Relaxed structures from a DFT study of these cases:
- N on Si's site near the interface of pseudomorphic Si0.75Ge0.25 on Si(001)
- N on Si's site with added H near the interface of pseudomorphic Si0.75Ge0.25 on Si(001)

They can include metastable forms and reference structures, such as a clean host or a free molecule. Learned potentials proposed many of the starting structures, and made any amorphous part.

A periodic cell (Ge30HSi210, net moment 1 μB), relaxed in r2SCAN:
241
Lattice="12.174 0 0 0 12.174 0 0 0 32.9198" pbc="T T T"
Si 7.911 0.598 0.692
Si 11.56 1.853 0.697
Si 3.032 3.032 0.714
Si 6.676 4.285 0.694
Ge 10.339 5.474 0.719
Si 1.823 6.682 0.714
Si 5.464 7.923 0.714
Ge 9.118 9.133 0.721
Ge 0.627 10.31 0.7
Si 4.267 11.562 0.722
Ge 0.011 0.027 2.094
Si 3.655 1.215 2.084
Ge 7.307 2.443 2.087
Si 10.966 3.633 2.11
Si 2.404 4.849 2.067
Si 6.102 6.106 2.062
Si 9.748 7.308 2.125
Si 1.227 8.479 2.113
Si 4.855 9.737 2.095
Si 8.47 10.978 2.093
Ge 4.246 5.495 3.444
Si 7.909 6.709 3.443
Si 1.861 0.611 3.473
Si 5.467 1.797 3.465
Si 9.16 3.029 3.481
Si 0.6 4.274 3.464
Si 11.578 7.894 3.481
Si 3.037 9.134 3.471
Si 6.67 10.352 3.467
Ge 10.305 11.568 3.501
Si 6.087 0.003 4.844
Si 3.611 7.318 4.846
Si 7.295 8.516 4.796
Si 10.972 9.71 4.834
Si 2.464 10.973 4.829
Si 9.719 1.244 4.897
Ge 1.209 2.435 4.874
Ge 4.868 3.625 4.881
Ge 8.531 4.877 4.858
Si 0.003 6.077 4.861
Si 7.887 0.64 6.227
Si 1.822 6.682 6.229
Ge 5.479 7.884 6.209
Ge 9.134 9.08 6.207
Ge 0.618 10.367 6.227
Si 4.26 11.614 6.205
Si 11.534 1.825 6.274
Si 3.03 3.049 6.287
Si 6.706 4.252 6.266
Si 10.381 5.465 6.255
Si -0.001 0.028 7.645
Si 3.656 1.224 7.622
Si 7.304 2.439 7.624
Si 10.958 3.651 7.641
Si 2.429 4.878 7.627
Si 6.081 6.053 7.628
Si 9.723 7.249 7.622
Si 1.209 8.499 7.586
Ge 4.882 9.785 7.603
Ge 8.538 10.976 7.617
Si 1.834 0.63 8.992
Si 5.477 1.853 8.983
Si 9.126 3.031 8.999
Si 0.614 4.266 9.004
Si 4.262 5.446 8.991
Si 7.905 6.649 8.977
Ge 11.556 7.915 9.004
Ge 3.007 9.143 9.002
Si 6.711 10.355 9.003
Si 10.376 11.575 9.025
Ge 6.118 0.026 10.377
Si 9.733 1.213 10.37
Si 1.254 2.453 10.361
Si 4.868 3.645 10.383
Si 8.488 4.845 10.357
Si 0.027 6.076 10.386
Ge 3.66 7.269 10.409
Ge 7.316 8.504 10.378
Si 10.954 9.761 10.411
Si 2.38 10.986 10.375
Ge 11.591 1.798 11.746
Ge 10.322 5.508 11.736
Si 7.952 0.628 11.787
Si 3.047 3.055 11.759
Si 6.689 4.257 11.753
Si 1.811 6.674 11.792
Si 5.5 7.874 11.793
Si 9.139 9.159 11.778
Si 0.609 10.343 11.769
Ge 4.223 11.579 11.762
Si 3.615 1.241 13.146
Si 7.324 2.454 13.126
Si 2.45 4.865 13.149
Si 9.701 7.337 13.141
Si 1.241 8.525 13.124
Ge 10.959 3.659 13.176
Si 6.097 6.063 13.156
Ge 4.882 9.713 13.18
Si 8.532 10.971 13.151
Si 0.013 12.136 13.162
Si 1.831 0.576 14.516
Ge 5.479 1.831 14.523
Si 9.096 3.073 14.536
Si 0.65 4.258 14.522
Si 4.266 5.479 14.525
Si 7.908 6.702 14.525
Ge 11.557 7.945 14.509
Si 3.022 9.107 14.549
Si 6.734 10.358 14.547
Si 10.356 11.556 14.515
Ge 9.723 1.222 15.907
Ge 1.234 2.418 15.916
Si 4.876 3.681 15.917
Si 8.517 4.889 15.905
Ge 0.023 6.073 15.927
Si 3.661 7.297 15.904
Si 7.316 8.524 15.899
Si 10.949 9.772 15.92
Si 2.437 10.944 15.898
Si 6.09 12.154 15.917
Si 7.884 0.596 17.298
Si 11.561 1.829 17.31
Si 3.081 3.054 17.296
Si 6.701 4.275 17.274
Si 10.33 5.467 17.29
Si 1.868 6.702 17.304
Si 5.486 7.921 17.262
Si 9.132 9.13 17.273
Si 0.611 10.361 17.27
Si 4.259 11.556 17.266
Si 0.005 -0.001 18.65
Si 3.671 1.213 18.638
Si 7.303 2.442 18.639
Si 6.09 6.098 18.634
Si 9.744 7.307 18.639
Si 1.228 8.536 18.636
Si 4.873 9.741 18.636
Si 8.518 10.948 18.645
Si 10.954 3.655 18.656
Si 2.453 4.869 18.659
Si 1.84 0.611 19.998
Si 5.488 1.828 20.009
Si 9.127 3.041 20.008
Si 0.615 4.265 20.006
Si 4.277 5.482 20.014
Si 7.913 6.704 19.997
Si 11.575 7.919 19.993
Si 3.05 9.139 20.002
Si 6.696 10.348 20.009
Si 10.347 11.558 20.001
Si 6.097 0.006 21.374
Si 9.74 1.21 21.36
Si 1.233 2.436 21.358
Si 4.884 3.651 21.375
Si 8.519 4.875 21.357
Si 0.011 6.098 21.358
Si 3.655 7.312 21.363
Si 7.303 8.521 21.366
Si 10.96 9.737 21.363
Si 2.443 10.962 21.367
Si 7.927 0.613 22.741
Si 11.575 1.814 22.703
Si 3.053 3.049 22.728
Si 6.712 4.264 22.74
Si 10.348 5.493 22.702
Si 1.832 6.701 22.726
Si 5.477 7.918 22.726
Si 9.132 9.127 22.723
Si 0.612 10.35 22.724
Si 4.268 11.571 22.73
Si 10.988 3.662 24.027
Si 0.004 0 24.087
Si 3.663 1.224 24.089
Si 7.327 2.441 24.105
Si 2.447 4.877 24.087
Si 6.086 6.094 24.087
Si 9.742 7.304 24.088
Si 1.218 8.524 24.087
Si 4.87 9.742 24.09
Si 8.523 10.949 24.088
Si 1.832 0.612 25.449
Si 0.612 4.261 25.428
Si 4.266 5.483 25.449
Si 7.903 6.714 25.443
Si 11.568 7.908 25.449
Si 3.042 9.133 25.448
Si 10.351 11.543 25.445
Si 5.491 1.834 25.456
Si 9.249 3.081 25.538
Si 6.694 10.352 25.452
H 10.518 3.521 26.468
Si 9.73 1.155 26.838
Si 1.199 2.433 26.803
Si 4.854 3.652 26.811
Si 8.473 4.911 26.836
Si 12.159 6.075 26.805
Si 3.645 7.305 26.808
Si 7.299 8.53 26.815
Si 10.958 9.727 26.816
Si 2.429 10.956 26.81
Si 6.074 12.173 26.814
Si 7.89 0.594 28.185
Si 11.556 1.809 28.177
Si 3.027 3.041 28.167
Si 6.664 4.26 28.185
Si 10.325 5.485 28.175
Si 1.815 6.691 28.165
Si 5.471 7.911 28.168
Si 9.127 9.132 28.178
Si 0.608 10.346 28.174
Si 4.25 11.565 28.175
Si 3.645 1.221 29.535
Si 7.294 2.432 29.539
Si 10.942 3.649 29.529
Si 2.428 4.87 29.529
Si 6.068 6.09 29.541
Si 9.733 7.307 29.541
Si 1.217 8.519 29.531
Si 4.868 9.735 29.528
Si 8.517 10.953 29.545
Si 0.009 12.169 29.542
Si 1.829 0.605 30.904
Si 5.468 1.826 30.904
Si 9.121 3.039 30.898
Si 0.604 4.261 30.887
Si 4.245 5.479 30.905
Si 7.898 6.697 30.892
Si 11.562 7.913 30.889
Si 3.048 9.123 30.893
Si 6.686 10.344 30.898
Si 10.351 11.571 30.894
Si 8.491 4.866 32.243
Si 0.013 6.094 32.248
Si 10.951 9.736 32.233
Si 2.472 10.957 32.249
Si 9.739 1.217 32.264
Si 1.214 2.437 32.257
Si 4.852 3.652 32.268
Si 3.643 7.304 32.274
Si 7.27 8.512 32.253
Si 6.082 12.17 32.263

A periodic cell (Ge30HSi210, net moment 1 μB), relaxed in r2SCAN:
241
Lattice="12.174 0 0 0 12.174 0 0 0 32.9198" pbc="T T T"
Si 7.922 0.601 0.694
Si 11.571 1.855 0.698
Si 3.047 3.034 0.713
Si 6.684 4.288 0.698
Ge 10.35 5.477 0.72
Si 1.837 6.69 0.717
Si 5.478 7.931 0.709
Ge 9.126 9.135 0.721
Ge 0.636 10.311 0.695
Si 4.28 11.567 0.721
Ge 0.019 0.027 2.092
Si 3.666 1.217 2.084
Ge 7.315 2.445 2.088
Si 10.974 3.635 2.11
Si 2.414 4.852 2.065
Si 6.11 6.112 2.06
Si 9.755 7.31 2.125
Si 1.236 8.485 2.115
Si 4.866 9.741 2.094
Si 8.479 10.98 2.094
Ge 4.254 5.5 3.443
Si 7.916 6.711 3.443
Si 1.869 0.612 3.471
Si 5.475 1.799 3.467
Si 9.168 3.031 3.481
Si 0.609 4.277 3.463
Si 11.586 7.897 3.481
Si 3.047 9.139 3.471
Si 6.678 10.355 3.468
Ge 10.313 11.57 3.501
Si 6.093 0.004 4.845
Si 3.616 7.321 4.846
Si 7.3 8.518 4.797
Si 10.977 9.711 4.834
Si 2.47 10.976 4.83
Si 9.725 1.245 4.897
Ge 1.215 2.436 4.872
Ge 4.874 3.628 4.88
Ge 8.536 4.879 4.857
Si 0.009 6.079 4.859
Si 7.892 0.641 6.227
Si 1.826 6.684 6.228
Ge 5.484 7.886 6.209
Ge 9.139 9.082 6.207
Ge 0.624 10.369 6.226
Si 4.265 11.616 6.206
Si 11.539 1.827 6.273
Si 3.034 3.051 6.286
Si 6.71 4.254 6.266
Si 10.386 5.466 6.254
Si 0.002 0.028 7.645
Si 3.659 1.226 7.622
Si 7.306 2.44 7.623
Si 10.96 3.652 7.641
Si 2.431 4.878 7.626
Si 6.083 6.054 7.628
Si 9.725 7.25 7.621
Si 1.211 8.5 7.586
Ge 4.884 9.786 7.603
Ge 8.54 10.976 7.617
Si 1.835 0.63 8.992
Si 5.478 1.854 8.983
Si 9.128 3.032 8.998
Si 0.615 4.267 9.003
Si 4.263 5.446 8.99
Si 7.907 6.65 8.977
Ge 11.557 7.916 9.004
Ge 3.008 9.144 9.002
Si 6.712 10.355 9.003
Si 10.377 11.576 9.025
Ge 6.117 0.026 10.377
Si 9.732 1.213 10.369
Si 1.252 2.453 10.36
Si 4.867 3.645 10.383
Si 8.487 4.844 10.356
Si 0.026 6.076 10.385
Ge 3.659 7.269 10.409
Ge 7.314 8.504 10.377
Si 10.953 9.761 10.411
Si 2.379 10.986 10.374
Ge 11.589 1.797 11.745
Ge 10.321 5.508 11.735
Si 7.95 0.628 11.787
Si 3.045 3.054 11.759
Si 6.687 4.256 11.753
Si 1.808 6.673 11.792
Si 5.498 7.874 11.793
Si 9.136 9.159 11.778
Si 0.607 10.342 11.768
Ge 4.221 11.578 11.762
Si 3.61 1.24 13.146
Si 7.319 2.453 13.126
Si 2.445 4.863 13.148
Si 9.696 7.336 13.139
Si 1.236 8.524 13.123
Ge 10.954 3.658 13.175
Si 6.093 6.062 13.156
Ge 4.877 9.711 13.181
Si 8.527 10.97 13.152
Si 0.008 12.135 13.161
Si 1.825 0.574 14.515
Ge 5.474 1.829 14.523
Si 9.091 3.071 14.535
Si 0.644 4.257 14.52
Si 4.261 5.476 14.524
Si 7.904 6.701 14.524
Ge 11.551 7.945 14.508
Si 3.017 9.105 14.549
Si 6.727 10.358 14.548
Si 10.35 11.555 14.516
Ge 9.714 1.22 15.907
Ge 1.225 2.416 15.915
Si 4.867 3.678 15.917
Si 8.508 4.886 15.904
Ge 0.014 6.071 15.924
Si 3.653 7.292 15.903
Si 7.31 8.522 15.899
Si 10.942 9.77 15.92
Si 2.428 10.942 15.897
Si 6.08 12.152 15.92
Si 7.875 0.594 17.3
Si 11.552 1.827 17.31
Si 3.071 3.051 17.295
Si 6.692 4.272 17.273
Si 10.321 5.464 17.289
Si 1.857 6.699 17.301
Si 5.479 7.916 17.259
Si 9.124 9.129 17.274
Si 0.603 10.358 17.271
Si 4.247 11.554 17.269
Si 3.654 1.211 18.64
Si 7.291 2.439 18.64
Si 6.08 6.093 18.634
Si 9.734 7.304 18.637
Si 1.219 8.531 18.635
Si 4.864 9.733 18.632
Si 8.509 10.946 18.648
Si 12.168 12.171 18.65
Si 10.942 3.652 18.657
Si 2.436 4.866 18.656
Si 1.822 0.611 20.004
Si 5.472 1.824 20.007
Si 9.116 3.039 20.009
Si 0.601 4.26 20.009
Si 4.26 5.481 20.007
Si 7.905 6.697 19.996
Si 11.565 7.914 19.991
Si 3.042 9.131 20
Si 6.683 10.341 20.005
Si 10.339 11.559 20.004
Si 9.731 1.212 21.365
Si 1.204 2.432 21.372
Si 4.859 3.652 21.364
Si 8.513 4.872 21.361
Si 12.172 6.094 21.359
Si 3.646 7.305 21.367
Si 7.295 8.515 21.363
Si 10.954 9.733 21.36
Si 2.437 10.956 21.359
Si 6.081 12.171 21.367
Si 7.907 0.604 22.727
Si 11.549 1.82 22.736
Si 3.033 3.043 22.728
Si 6.684 4.266 22.719
Si 10.346 5.485 22.712
Si 1.821 6.693 22.729
Si 5.471 7.913 22.727
Si 9.125 9.122 22.717
Si 0.612 10.342 22.714
Si 4.253 11.568 22.729
Si 3.633 1.216 24.092
Si 7.276 2.434 24.076
Si 10.935 3.662 24.083
Si 2.421 4.864 24.093
Si 6.078 6.087 24.088
Si 9.735 7.302 24.083
Si 1.213 8.521 24.085
Si 4.86 9.739 24.087
Si 8.502 10.94 24.078
Si 12.162 12.154 24.085
Si 5.463 1.827 25.446
Si 9.084 3.087 25.425
Si 4.253 5.477 25.448
Si 7.907 6.703 25.445
Si 11.565 7.901 25.445
Si 3.037 9.13 25.447
Si 6.684 10.346 25.447
Si 10.338 11.503 25.428
Si 1.806 0.607 25.456
Si 0.594 4.25 25.456
H 11.128 1.691 25.797
Si 9.856 1.257 26.726
Si 6.098 0.008 26.803
Si 1.223 2.437 26.832
Si 4.875 3.656 26.809
Si 8.509 4.886 26.818
Si 0.003 6.082 26.812
Si 3.65 7.305 26.806
Si 7.305 8.526 26.809
Si 10.96 9.716 26.818
Si 2.442 10.96 26.808
Si 7.931 0.617 28.156
Si 11.599 1.84 28.233
Si 3.059 3.051 28.173
Si 6.692 4.265 28.176
Si 10.348 5.476 28.172
Si 1.829 6.698 28.171
Si 5.479 7.911 28.165
Si 9.131 9.126 28.176
Si 0.616 10.349 28.17
Si 4.27 11.571 28.172
Si 3.663 1.224 29.535
Si 7.315 2.435 29.526
Si 2.444 4.876 29.533
Si 6.08 6.089 29.535
Si 9.736 7.299 29.533
Si 1.226 8.526 29.533
Si 4.879 9.739 29.523
Si 8.536 10.968 29.523
Si 10.958 3.668 29.562
Si 0.017 12.164 29.553
Si 1.844 0.61 30.904
Si 5.488 1.826 30.899
Si 9.126 3.044 30.904
Si 0.627 4.272 30.903
Si 4.26 5.484 30.905
Si 7.906 6.697 30.89
Si 11.568 7.909 30.883
Si 3.06 9.128 30.892
Si 6.701 10.357 30.884
Si 10.356 11.571 30.897
Si 8.497 4.87 32.248
Si 7.284 8.522 32.243
Si 10.958 9.734 32.23
Si 2.485 10.96 32.249
Si 6.097 -0.001 32.261
Si 9.749 1.22 32.266
Si 1.228 2.439 32.26
Si 4.867 3.654 32.264
Si 0.027 6.104 32.255
Si 3.656 7.309 32.272

A periodic cell (Ge30HSi210, net moment 1 μB), relaxed in r2SCAN:
241
Lattice="12.174 0 0 0 12.174 0 0 0 32.9198" pbc="T T T"
Si 7.922 0.598 0.692
Si 11.568 1.851 0.695
Si 3.043 3.03 0.713
Si 6.686 4.283 0.691
Ge 10.348 5.472 0.717
Si 1.833 6.682 0.711
Si 5.472 7.924 0.711
Ge 9.123 9.13 0.721
Ge 0.632 10.307 0.697
Si 4.276 11.564 0.721
Ge 0.016 0.023 2.091
Si 3.663 1.214 2.085
Ge 7.313 2.441 2.086
Si 10.972 3.63 2.108
Si 2.41 4.848 2.064
Si 6.11 6.105 2.058
Si 9.753 7.304 2.123
Si 1.234 8.477 2.111
Si 4.86 9.736 2.093
Si 8.477 10.976 2.092
Ge 4.252 5.494 3.44
Si 7.914 6.706 3.441
Si 1.866 0.608 3.471
Si 5.473 1.796 3.465
Si 9.165 3.027 3.479
Si 0.606 4.272 3.462
Si 11.583 7.891 3.478
Si 3.042 9.133 3.47
Si 6.674 10.351 3.465
Ge 10.31 11.565 3.5
Si 6.09 0 4.843
Si 3.615 7.315 4.843
Si 7.298 8.514 4.794
Si 10.976 9.706 4.832
Si 2.467 10.971 4.828
Si 9.722 1.241 4.895
Ge 1.212 2.432 4.871
Ge 4.871 3.624 4.879
Ge 8.534 4.874 4.856
Si 0.006 6.074 4.858
Si 7.889 0.637 6.225
Si 1.824 6.679 6.226
Ge 5.482 7.881 6.207
Ge 9.137 9.077 6.205
Ge 0.621 10.364 6.225
Si 4.262 11.611 6.203
Si 11.536 1.823 6.272
Si 3.032 3.046 6.285
Si 6.708 4.25 6.265
Si 10.383 5.462 6.253
Si -0.001 0.024 7.644
Si 3.656 1.221 7.621
Si 7.304 2.436 7.622
Si 10.958 3.647 7.64
Si 2.429 4.874 7.625
Si 6.081 6.05 7.626
Si 9.723 7.246 7.62
Si 1.21 8.495 7.585
Ge 4.882 9.782 7.601
Ge 8.539 10.972 7.615
Si 1.833 0.626 8.99
Si 5.476 1.85 8.981
Si 9.126 3.027 8.997
Si 0.613 4.263 9.002
Si 4.262 5.442 8.989
Si 7.905 6.646 8.976
Ge 11.556 7.912 9.002
Ge 3.006 9.14 9
Si 6.71 10.351 9.001
Si 10.375 11.572 9.023
Ge 6.116 0.022 10.376
Si 9.73 1.209 10.368
Si 1.251 2.449 10.359
Si 4.865 3.641 10.381
Si 8.485 4.84 10.355
Si 0.024 6.072 10.384
Ge 3.658 7.265 10.406
Ge 7.313 8.5 10.376
Si 10.951 9.757 10.409
Si 2.377 10.982 10.373
Ge 11.588 1.793 11.744
Ge 10.319 5.504 11.734
Si 7.949 0.624 11.785
Si 3.043 3.05 11.757
Si 6.686 4.252 11.751
Si 1.807 6.669 11.79
Si 5.497 7.87 11.791
Si 9.136 9.155 11.776
Si 0.605 10.339 11.767
Ge 4.22 11.574 11.76
Si 3.61 1.236 13.145
Si 7.318 2.449 13.125
Si 2.444 4.86 13.146
Si 9.695 7.332 13.138
Si 1.236 8.52 13.121
Ge 10.953 3.654 13.174
Si 6.092 6.058 13.154
Ge 4.877 9.708 13.178
Si 8.526 10.966 13.15
Si 0.007 12.131 13.16
Si 1.825 0.57 14.514
Ge 5.473 1.825 14.522
Si 9.089 3.068 14.535
Si 0.643 4.253 14.519
Si 4.26 5.473 14.522
Si 7.902 6.697 14.523
Ge 11.551 7.941 14.506
Si 3.016 9.102 14.546
Si 6.728 10.353 14.546
Si 10.35 11.552 14.515
Ge 9.713 1.216 15.906
Ge 1.225 2.413 15.913
Si 4.868 3.676 15.915
Si 8.508 4.884 15.904
Ge 0.014 6.068 15.923
Si 3.652 7.29 15.899
Si 7.308 8.517 15.898
Si 10.942 9.766 15.918
Si 2.428 10.938 15.896
Si 6.081 12.147 15.918
Si 7.874 0.591 17.299
Si 11.552 1.824 17.308
Si 3.071 3.048 17.293
Si 6.691 4.27 17.273
Si 10.321 5.462 17.288
Si 1.858 6.697 17.299
Si 5.476 7.913 17.258
Si 9.124 9.123 17.27
Si 0.603 10.354 17.269
Si 4.249 11.548 17.266
Si 3.659 1.207 18.634
Si 7.289 2.437 18.64
Si 6.078 6.092 18.634
Si 9.733 7.301 18.637
Si 1.218 8.528 18.635
Si 4.861 9.727 18.634
Si 8.508 10.94 18.642
Si 12.169 12.167 18.646
Si 10.942 3.649 18.654
Si 2.439 4.864 18.653
Si 1.829 0.605 19.994
Si 5.471 1.822 20.009
Si 9.115 3.035 20.006
Si 0.603 4.26 20.003
Si 4.26 5.477 20.01
Si 7.902 6.698 19.997
Si 11.565 7.912 19.992
Si 3.038 9.126 20.005
Si 6.684 10.335 20.002
Si 10.337 11.551 19.998
Si 9.726 1.203 21.357
Si 1.216 2.428 21.354
Si 4.859 3.65 21.372
Si 8.502 4.868 21.356
Si 12.171 6.09 21.356
Si 3.643 7.298 21.373
Si 7.295 8.515 21.368
Si 10.952 9.732 21.362
Si 2.435 10.957 21.361
Si 6.085 12.165 21.361
Si 7.907 0.599 22.725
Si 11.563 1.808 22.701
Si 3.027 3.039 22.734
Si 6.686 4.254 22.729
Si 10.335 5.488 22.699
Si 1.812 6.687 22.736
Si 5.47 7.907 22.73
Si 9.126 9.125 22.725
Si 0.607 10.348 22.718
Si 4.261 11.56 22.722
Si 10.923 3.64 24.024
Si 3.651 1.209 24.083
Si 7.292 2.424 24.085
Si 2.412 4.859 24.1
Si 6.074 6.079 24.09
Si 9.733 7.299 24.086
Si 1.216 8.527 24.084
Si 4.869 9.737 24.088
Si 8.521 10.952 24.088
Si 12.17 12.17 24.085
Si 1.835 0.588 25.44
Si 5.472 1.818 25.446
Si 9.126 3.04 25.426
Si 7.907 6.69 25.448
Si 11.561 7.933 25.441
Si 3.044 9.124 25.447
Si 6.695 10.344 25.449
Si 10.344 11.568 25.45
Si 0.491 4.221 25.535
Si 4.245 5.466 25.454
H 11.395 3.768 26.456
Si 9.753 1.227 26.806
Si 1.263 2.39 26.835
Si 4.883 3.647 26.809
Si 8.537 4.867 26.802
Si 0.007 6.145 26.833
Si 3.661 7.303 26.808
Si 7.311 8.52 26.809
Si 10.956 9.748 26.814
Si 2.441 10.947 26.813
Si 6.091 12.171 26.81
Si 7.921 0.612 28.165
Si 11.587 1.816 28.177
Si 3.074 3.039 28.183
Si 6.709 4.258 28.166
Si 10.355 5.491 28.172
Si 1.845 6.709 28.18
Si 5.487 7.908 28.166
Si 9.133 9.132 28.174
Si 0.614 10.346 28.173
Si 4.266 11.563 28.173
Si 3.663 1.211 29.545
Si 7.307 2.43 29.532
Si 10.97 3.655 29.529
Si 2.441 4.869 29.531
Si 6.086 6.08 29.528
Si 9.729 7.303 29.537
Si 1.225 8.528 29.541
Si 4.877 9.732 29.526
Si 8.525 10.961 29.532
Si 0.005 12.165 29.541
Si 1.832 0.604 30.9
Si 5.486 1.824 30.907
Si 9.136 3.039 30.887
Si 0.62 4.262 30.894
Si 4.262 5.477 30.898
Si 7.902 6.697 30.892
Si 11.564 7.906 30.884
Si 3.059 9.127 30.897
Si 6.696 10.349 30.89
Si 10.353 11.565 30.895
Si 8.501 4.863 32.239
Si 0.023 6.095 32.249
Si 7.277 8.515 32.249
Si 10.955 9.73 32.231
Si 2.479 10.96 32.25
Si 9.748 1.218 32.26
Si 1.225 2.435 32.258
Si 4.862 3.651 32.266
Si 3.655 7.301 32.269
Si 6.094 12.168 32.264
